Relaxed crystal structures

TaNbO2 (R-3m), relaxed in r2SCAN:
{"group": "R-3m", "cell": {"a": 5.96, "c": 14.595}, "sites": [["Ta", "9e", 0.5, 0, 0], ["Nb", "9d", 0.5, 0, 0.5], ["O", "18h", 0.1677, 0.8323, 0.0823]]}

PbSnO2 (P4mm), relaxed in r2SCAN:
{"group": "P4mm", "cell": {"a": 3.88, "c": 5.096}, "sites": [["Sn", "1a", 0, 0, 0.222], ["Pb", "1b", 0.5, 0.5, 0.7608], ["O", "2c", 0.5, 0, 0.0179]]}

SnGeO2 (P4mm), relaxed in r2SCAN:
{"group": "P4mm", "cell": {"a": 3.686, "c": 4.691}, "sites": [["Sn", "1a", 0, 0, 0.258], ["Ge", "1b", 0.5, 0.5, 0.7934], ["O", "2c", 0.5, 0, 0.0017]]}

TlSbO2 (P2/c), relaxed in r2SCAN:
{"group": "P2/c", "cell": {"a": 5.798, "b": 5.422, "c": 5.439, "beta": 98.21}, "sites": [["Sb", "2e", 0, 0.1678, 0.25], ["Tl", "2f", 0.5, 0.7221, 0.25], ["O", "4g", 0.2145, 0.0405, -0.0128]]}

TlBiO2 (I-4), relaxed in r2SCAN:
{"group": "I-4", "cell": {"a": 7.314, "c": 12.191}, "sites": [["Tl", "8g", 0.0248, 0.2384, 0.1304], ["Bi", "8g", 0.0147, 0.7354, 0.5977], ["O", "8g", 0.0348, 0.6908, 0.9329], ["O", "8g", 0.0631, 0.7834, 0.431]]}

TlSbO2 (Pbcm), relaxed in r2SCAN:
{"group": "Pbcm", "cell": {"a": 5.466, "b": 5.436, "c": 11.388}, "sites": [["Tl", "4d", 0.2187, 0.1848, 0.25], ["Sb", "4c", 0.6659, 0.25, 0], ["O", "8e", 0.4465, 0.0577, 0.606]]}

TlBiO2 (Pbcm), relaxed in r2SCAN:
{"group": "Pbcm", "cell": {"a": 5.291, "b": 5.664, "c": 11.519}, "sites": [["Tl", "4d", 0.2252, 0.1844, 0.25], ["Bi", "4c", 0.6857, 0.25, 0], ["O", "8e", 0.441, 0.0606, 0.61]]}

TlAsO2 (Pbcm), relaxed in r2SCAN:
{"group": "Pbcm", "cell": {"a": 5.658, "b": 5.187, "c": 11.005}, "sites": [["Tl", "4d", 0.2163, 0.1505, 0.25], ["As", "4c", 0.6307, 0.25, 0], ["O", "8e", 0.4389, 0.0774, 0.6013]]}

TlSbO2 (C2/c), relaxed in r2SCAN:
{"group": "C2/c", "cell": {"a": 7.377, "b": 10.886, "c": 5.429, "beta": 128.67}, "sites": [["Sb", "4e", 0, 0.0833, 0.25], ["Tl", "4e", 0, 0.6395, 0.25], ["O", "8f", 0.2139, 0.98, 0.2264]]}

TlSbO2 (Pbcm), relaxed in PBEsol:
{"group": "Pbcm", "cell": {"a": 5.206, "b": 5.441, "c": 11.333}, "sites": [["Tl", "4d", 0.2089, 0.1829, 0.25], ["Sb", "4c", 0.6756, 0.25, 0], ["O", "8e", 0.4447, 0.0561, 0.6075]]}

TlSbO2 (C2/c), relaxed in r2SCAN:
{"group": "C2/c", "cell": {"a": 12.716, "b": 5.431, "c": 11.466, "beta": 117.07}, "sites": [["Tl", "8f", 0.1131, 0.4458, 0.1806], ["Sb", "8f", 0.3301, 0.4994, 0.0398], ["O", "8f", 0.2281, 0.3017, 0.5953], ["O", "8f", 0.2259, 0.302, 0.8819]]}

TlSbO2 (Cc), relaxed in r2SCAN:
{"group": "Cc", "cell": {"a": 13.582, "b": 5.524, "c": 4.866, "beta": 110.35}, "sites": [["Tl", "4a", 0, 0.2393, 0], ["Sb", "4a", 0.2259, 0.2752, 0.7426], ["O", "4a", 0.0813, 0.1942, 0.5613], ["O", "4a", 0.211, 0.376, 0.1232]]}

TlSbO2 (I-4), relaxed in r2SCAN:
{"group": "I-4", "cell": {"a": 7.231, "c": 12.162}, "sites": [["Tl", "8g", 0.023, 0.2336, 0.1377], ["Sb", "8g", 0.0064, 0.728, 0.5905], ["O", "8g", 0.0335, 0.6811, 0.9404], ["O", "8g", 0.0819, 0.787, 0.4379]]}
